Relaxed surfaces of ScZr2Bi (Cmcm)

Miller indices refer to the conventional cell with roughly a = 4.3 Å, b = 21.0 Å, c = 4.3 Å. A slab's termination, or an adsorbate's site, needn't be the most stable one. Unless it was free, the lattice is the bulk crystal's, which may come from another functional.

A (010) slab (2 Bi, 2 Sc and 4 Zr atoms), relaxed in RPBE:
8
Lattice="4.3619 0 0 0 4.3706 0 0 0 22.9879" pbc="T T F"
Bi 2.181 3.278 7.803
Sc 0 1.093 7.854
Zr 2.181 1.093 10.335
Zr 0 3.278 10.308
Zr 0 1.093 12.68
Zr 2.181 3.278 12.653
Sc 0 3.278 15.134
Bi 2.181 1.093 15.185

A (010) slab with O added as an adsorbate (4 Bi, 1 O, 4 Sc and 8 Zr atoms), relaxed in RPBE with the first 8 atoms held:
17
Lattice="4.3619 4.3706 0 -4.3619 4.3706 0 0 0 22.9879" pbc="T T F"
Sc 0 1.093 6.604
Bi -2.181 3.278 6.553
Bi 2.181 3.278 6.553
Sc 0 5.463 6.604
Zr 0 3.278 9.058
Zr -2.181 5.463 9.085
Zr 2.181 5.463 9.085
Zr 0 7.649 9.058
Zr 2.181 3.276 11.302
Zr -2.181 3.278 11.413
Zr -0.001 1.092 11.456
Zr 0.001 5.462 11.456
Bi 2.181 5.097 13.801
Bi -2.181 5.831 13.798
Sc -0.594 3.279 14.501
Sc 0.594 7.65 14.501
O -2.181 3.282 15.594

A (010) slab (4 Bi, 4 Sc and 8 Zr atoms), relaxed in RPBE with the first 8 atoms held:
16
Lattice="4.3619 4.3706 0 -4.3619 4.3706 0 0 0 22.9879" pbc="T T F"
Sc 0 1.093 6.604
Bi -2.181 3.278 6.553
Bi 2.181 3.278 6.553
Sc 0 5.463 6.604
Zr 0 3.278 9.058
Zr -2.181 5.463 9.085
Zr 2.181 5.463 9.085
Zr 0 7.649 9.058
Zr 0 1.093 11.431
Zr -2.181 3.278 11.407
Zr 2.181 3.278 11.4
Zr 0 5.463 11.431
Sc 0.018 3.278 13.879
Bi -2.181 5.448 13.937
Bi 2.181 5.479 13.937
Sc -0.018 7.649 13.879
